Relaxed structures: Pmna PdP2O6(010) on Pm-3m BaSnO3(100)

1 cell of PdP2O6(010) on 3 of BaSnO3(100), with [001] along [010]; the film is strained by −0.6% and −1.4% in the plane and +1.3% along its normal. The learned potential PET-MAD placed the film on the substrate, for up to three pairs of terminations. DFT then relaxed up to 6 Å on each side of the interface, with the rest of the substrate held and the rest of the film rigid, and the same atoms of each slab alone.

The interface (15 Ba, 105 O, 20 P, 10 Pd and 15 Sn atoms), relaxed in r2SCAN+rVV10:
165
Lattice="4.1233 0 0 0 12.3698 0 0 0 60.48" pbc="T T F"
O 2.059 2.06 7.727
O 2.059 6.183 7.727
O 2.059 10.307 7.727
Ba 0.001 -0.001 7.851
Ba 0.001 4.122 7.851
Ba 0.001 8.245 7.851
O 0 2.06 9.787
Sn 2.061 2.059 9.766
O 2.062 4.122 9.787
O 0 6.183 9.787
Sn 2.061 6.183 9.766
O 2.062 8.245 9.787
O 0 10.306 9.787
Sn 2.061 10.306 9.766
O 2.062 12.368 9.787
O 2.061 2.062 11.836
O 2.061 6.185 11.836
O 2.061 10.309 11.836
Ba 4.121 4.12 11.865
Ba 4.121 8.244 11.865
Ba 4.121 12.367 11.865
O 2.062 0 13.9
O 0 2.062 13.9
Sn 2.062 2.062 13.9
O 2.062 4.123 13.9
O 0 6.185 13.9
Sn 2.062 6.185 13.9
O 2.062 8.246 13.9
O 0 10.308 13.9
Sn 2.062 10.308 13.9
Ba 0 0 15.961
O 2.062 2.062 15.961
Ba 0 4.123 15.961
O 2.062 6.185 15.961
Ba 0 8.246 15.961
O 2.062 10.308 15.961
O 2.062 0 18.023
O 0 2.062 18.023
Sn 2.062 2.062 18.023
O 2.062 4.123 18.023
O 0 6.185 18.023
Sn 2.062 6.185 18.023
O 2.062 8.246 18.023
O 0 10.308 18.023
Sn 2.062 10.308 18.023
Ba 0 0 20.085
O 2.062 2.062 20.085
Ba 0 4.123 20.085
O 2.062 6.185 20.085
Ba 0 8.246 20.085
O 2.062 10.308 20.085
Sn 2.054 2.061 22.147
O 4.115 2.058 22.131
O 2.061 4.124 22.148
O 0.007 6.189 22.132
Sn 2.068 6.186 22.147
O 2.064 8.25 22.13
O 0 10.309 22.138
Sn 2.061 10.309 22.135
O 2.058 12.367 22.13
Ba 4.109 0.022 24.219
O 2.029 2.017 24.203
Ba 4.122 4.124 24.231
O 2.092 6.231 24.203
Ba 0.013 8.226 24.22
O 2.061 10.309 24.19
O 4.075 2.049 26.173
O 2.06 4.124 26.155
O 0.045 6.199 26.174
Sn 2.061 10.309 26.2
Sn 2.022 2.061 26.265
Sn 2.098 6.187 26.266
O 2.075 8.273 26.264
O 4.122 10.309 26.281
O 2.047 12.345 26.264
O 1.747 2.242 28.394
O 2.366 6.006 28.397
O 4.117 4.125 28.596
P 1.014 3.133 29.329
P 3.095 5.112 29.332
O 2.055 4.121 30.031
O 0.21 2.475 30.423
O 3.892 5.77 30.433
Pd 0.97 1.049 31.568
Pd 3.091 7.172 31.581
O 2.282 8.618 32.729
O 1.738 11.953 32.717
O 1.785 2.404 32.846
O 2.254 5.804 32.833
O 4.071 10.288 33.11
O 4.08 4.106 33.155
P 3.033 9.312 33.822
P 0.986 11.268 33.815
P 0.988 3.135 33.882
P 3.047 5.079 33.877
O 2.009 10.292 34.548
O 2.016 4.11 34.613
O 0.2 2.413 34.932
O 3.832 5.806 34.926
O 3.798 8.573 34.873
O 0.223 12.016 34.861
Pd 0.985 1.012 36.106
Pd 3.044 7.197 36.111
O 1.754 2.39 37.321
O 2.276 5.811 37.318
O 2.27 8.586 37.311
O 1.757 11.988 37.3
O 4.083 4.108 37.658
O 4.079 10.283 37.653
P 0.986 3.123 38.371
P 3.049 5.084 38.369
P 3.044 9.309 38.365
P 0.986 11.27 38.358
O 2.021 4.101 39.08
O 2.017 10.294 39.076
O 0.211 2.404 39.427
O 3.819 5.814 39.421
O 3.814 8.579 39.417
O 0.214 12.006 39.403
Pd 0.985 1.012 40.62
Pd 3.044 7.197 40.625
O 1.754 2.39 41.835
O 2.276 5.811 41.832
O 2.27 8.586 41.825
O 1.757 11.988 41.814
O 4.083 4.108 42.172
O 4.079 10.283 42.167
P 0.986 3.123 42.885
P 3.049 5.084 42.883
P 3.044 9.309 42.879
P 0.986 11.27 42.872
O 2.021 4.101 43.594
O 2.017 10.294 43.59
O 0.211 2.404 43.941
O 3.819 5.814 43.935
O 3.814 8.579 43.931
O 0.214 12.006 43.917
Pd 0.985 1.012 45.134
Pd 3.044 7.197 45.139
O 1.754 2.39 46.349
O 2.276 5.811 46.346
O 2.27 8.586 46.339
O 1.757 11.988 46.328
O 4.072 10.285 46.639
O 4.082 4.106 46.704
P 0.988 3.118 47.421
P 3.051 5.093 47.416
P 3.045 9.32 47.382
P 0.978 11.258 47.37
O 2.023 4.106 48.122
O 2.01 10.292 48.092
O 3.854 8.602 48.421
O 0.172 11.997 48.394
O 0.265 2.42 48.528
O 3.78 5.81 48.507
Pd 1.069 0.916 49.679
Pd 3.007 7.281 49.696
O 1.881 11.762 50.56
O 2.224 8.749 50.682
O 4.106 10.287 51.189
P 1.055 11.306 51.797
P 3.052 9.293 51.88
O 0.466 0.037 52.559
O 2.047 10.331 52.58
O 3.662 8.302 52.754

The strained slab of Pmna PdP2O6(010) alone (60 O, 20 P and 10 Pd atoms), relaxed in r2SCAN+rVV10:
90
Lattice="4.1233 0 0 0 12.3698 0 0 0 38.4" pbc="T T F"
O 1.741 2.307 7.224
O 0.096 4.282 7.522
O 2.628 6.333 7.598
P 1.117 3.224 8.164
P 3.227 5.226 8.341
O 2.157 4.184 8.918
O 0.275 2.627 9.328
O 4.043 5.643 9.589
Pd 1.006 1.169 10.343
Pd 3.157 7.133 10.429
O 2.257 8.662 11.426
O 1.685 12 11.477
O 1.815 2.418 11.662
O 2.296 5.877 11.75
O 4.033 10.321 11.873
O 4.115 4.132 11.99
P 2.989 9.325 12.552
P 0.95 11.296 12.575
P 1.013 3.151 12.702
P 3.093 5.091 12.741
O 1.972 10.306 13.288
O 2.057 4.097 13.44
O 3.733 8.559 13.6
O 0.206 12.032 13.645
O 0.216 2.418 13.735
O 3.885 5.776 13.812
Pd 0.981 1.012 14.904
Pd 3.04 7.198 14.909
O 1.751 2.391 16.119
O 2.273 5.811 16.116
O 2.266 8.587 16.109
O 1.754 11.989 16.098
O 4.079 4.108 16.456
O 4.075 10.284 16.451
P 0.982 3.124 17.169
P 3.045 5.085 17.168
P 3.04 9.309 17.163
P 0.982 11.27 17.156
O 2.017 4.101 17.878
O 2.013 10.295 17.874
O 0.208 2.405 18.225
O 3.815 5.814 18.219
O 3.81 8.58 18.215
O 0.21 12.006 18.201
Pd 0.981 1.012 19.419
Pd 3.04 7.198 19.423
O 1.751 2.391 20.633
O 2.273 5.811 20.63
O 2.266 8.587 20.623
O 1.754 11.989 20.612
O 4.079 4.108 20.97
O 4.075 10.284 20.966
P 0.982 3.124 21.683
P 3.045 5.085 21.682
P 3.04 9.309 21.678
P 0.982 11.27 21.67
O 2.017 4.101 22.392
O 2.013 10.295 22.388
O 0.208 2.405 22.74
O 3.815 5.814 22.733
O 3.81 8.58 22.729
O 0.21 12.006 22.716
Pd 0.981 1.012 23.933
Pd 3.04 7.198 23.938
O 1.751 2.391 25.147
O 2.273 5.811 25.144
O 2.266 8.587 25.137
O 1.754 11.989 25.126
O 4.069 10.286 25.437
O 4.079 4.107 25.503
P 0.984 3.118 26.219
P 3.047 5.093 26.214
P 3.041 9.321 26.18
P 0.974 11.258 26.168
O 2.019 4.106 26.92
O 2.006 10.292 26.891
O 3.85 8.602 27.219
O 0.168 11.997 27.192
O 0.262 2.42 27.326
O 3.776 5.81 27.305
Pd 1.066 0.916 28.477
Pd 3.003 7.282 28.494
O 1.878 11.763 29.358
O 2.22 8.749 29.48
O 4.102 10.288 29.988
P 1.051 11.306 30.595
P 3.048 9.293 30.679
O 0.462 0.037 31.357
O 2.043 10.332 31.378
O 3.658 8.303 31.553

The interface (15 Ba, 105 O, 20 P, 10 Pd and 15 Sn atoms), relaxed in r2SCAN+rVV10:
165
Lattice="4.1233 0 0 0 12.3698 0 0 0 60.48" pbc="T T F"
Sn 2.06 2.06 7.519
O 4.122 2.059 7.5
O 2.064 4.122 7.5
Sn 2.06 6.184 7.519
O 4.122 6.182 7.5
O 2.064 8.245 7.5
Sn 2.06 10.307 7.519
O 4.122 10.306 7.5
O 2.064 12.368 7.5
O 2.062 2.061 9.545
Ba 4.122 4.12 9.491
O 2.062 6.184 9.545
Ba 4.122 8.243 9.491
O 2.062 10.307 9.545
Ba 4.122 12.366 9.491
O 0.001 2.061 11.601
Sn 2.062 2.06 11.607
O 2.064 4.122 11.602
O 0.001 6.185 11.601
Sn 2.062 6.183 11.607
O 2.064 8.245 11.602
O 0.001 10.308 11.601
Sn 2.062 10.306 11.607
O 2.064 12.368 11.602
Ba 0 0 13.662
O 2.062 2.062 13.662
Ba 0 4.123 13.662
O 2.062 6.185 13.662
Ba 0 8.246 13.662
O 2.062 10.308 13.662
O 2.062 0 15.723
O 0 2.062 15.723
Sn 2.062 2.062 15.723
O 2.062 4.123 15.723
O 0 6.185 15.723
Sn 2.062 6.185 15.723
O 2.062 8.246 15.723
O 0 10.308 15.723
Sn 2.062 10.308 15.723
Ba 0 0 17.785
O 2.062 2.062 17.785
Ba 0 4.123 17.785
O 2.062 6.185 17.785
Ba 0 8.246 17.785
O 2.062 10.308 17.785
O 2.062 0 19.846
O 0 2.062 19.846
Sn 2.062 2.062 19.846
O 2.062 4.123 19.846
O 0 6.185 19.846
Sn 2.062 6.185 19.846
O 2.062 8.246 19.846
O 0 10.308 19.846
Sn 2.062 10.308 19.846
Ba 4.121 0.002 21.91
O 2.059 2.069 21.901
Ba 4.121 4.129 21.913
O 2.062 6.181 21.899
Ba 4.123 8.253 21.897
O 2.062 10.321 21.9
O 4.116 2.068 23.939
O 4.122 6.208 23.947
O 2.059 8.259 23.914
O 4.123 10.298 23.949
O 2.053 0.004 23.951
Sn 2.054 2.074 23.972
O 2.045 4.138 23.962
Sn 2.059 6.19 23.972
Sn 2.062 10.322 23.979
Ba 4.122 8.255 25.91
Ba 0.014 0.031 26.013
O 2.057 2.067 25.98
O 2.082 6.279 25.989
O 2.064 10.273 26.007
Ba 4.074 4.127 26.061
O 1.266 4.313 28.44
O 0.474 0.623 28.627
O 2.982 2.539 28.834
P 1.921 3.538 29.505
P 3.977 1.542 29.596
O 0.911 2.549 30.255
O 2.705 4.254 30.589
O 3.162 0.973 30.743
Pd 1.941 5.629 31.783
Pd 3.949 11.906 31.839
O 0.629 10.424 32.946
O 1.18 7.086 32.959
O 0.674 0.875 33.102
O 1.131 4.268 33.062
O 2.963 8.76 33.342
O 2.963 2.579 33.395
P 4.003 9.74 34.047
P 3.993 1.614 34.129
P 1.929 3.556 34.11
P 1.926 7.781 34.053
O 0.902 8.762 34.778
O 0.9 2.59 34.855
O 2.691 7.048 35.108
O 3.242 10.491 35.091
O 3.204 0.894 35.179
O 2.715 4.288 35.154
Pd 1.932 5.674 36.346
Pd 3.997 11.859 36.341
O 1.159 7.063 37.546
O 0.646 10.465 37.535
O 0.643 0.868 37.556
O 1.165 4.288 37.553
O 2.971 2.585 37.893
O 2.968 8.76 37.888
P 3.998 1.601 38.606
P 1.938 3.561 38.604
P 1.933 7.786 38.6
P 3.998 9.747 38.593
O 0.909 2.578 39.315
O 0.906 8.772 39.311
O 3.225 10.483 39.638
O 3.223 0.881 39.662
O 2.708 4.291 39.656
O 2.703 7.056 39.652
Pd 1.932 5.674 40.86
Pd 3.997 11.859 40.855
O 0.646 10.465 42.049
O 0.643 0.868 42.07
O 1.165 4.288 42.067
O 1.159 7.063 42.06
O 2.971 2.585 42.407
O 2.968 8.76 42.402
P 3.998 1.601 43.12
P 1.938 3.561 43.119
P 1.933 7.786 43.114
P 3.998 9.747 43.107
O 0.909 2.578 43.829
O 0.906 8.772 43.825
O 3.223 0.881 44.176
O 2.708 4.291 44.17
O 2.703 7.056 44.166
O 3.225 10.483 44.152
Pd 1.932 5.674 45.374
Pd 3.997 11.859 45.37
O 0.643 0.868 46.584
O 1.165 4.288 46.581
O 1.159 7.063 46.574
O 0.646 10.465 46.563
O 2.971 2.583 46.939
O 2.961 8.762 46.874
P 1.933 7.798 47.617
P 3.99 9.735 47.605
P 4 1.595 47.656
P 1.94 3.57 47.651
O 0.899 8.769 48.327
O 0.911 2.583 48.357
O 3.184 10.474 48.629
O 2.669 4.287 48.742
O 2.742 7.079 48.656
O 3.277 0.897 48.763
Pd 1.896 5.758 49.931
Pd 4.081 11.763 49.914
O 0.77 10.239 50.795
O 1.112 7.226 50.917
O 2.994 8.764 51.425
P 4.067 9.783 52.032
P 1.941 7.77 52.115
O 0.935 8.808 52.815
O 3.478 10.884 52.794
O 2.551 6.779 52.99
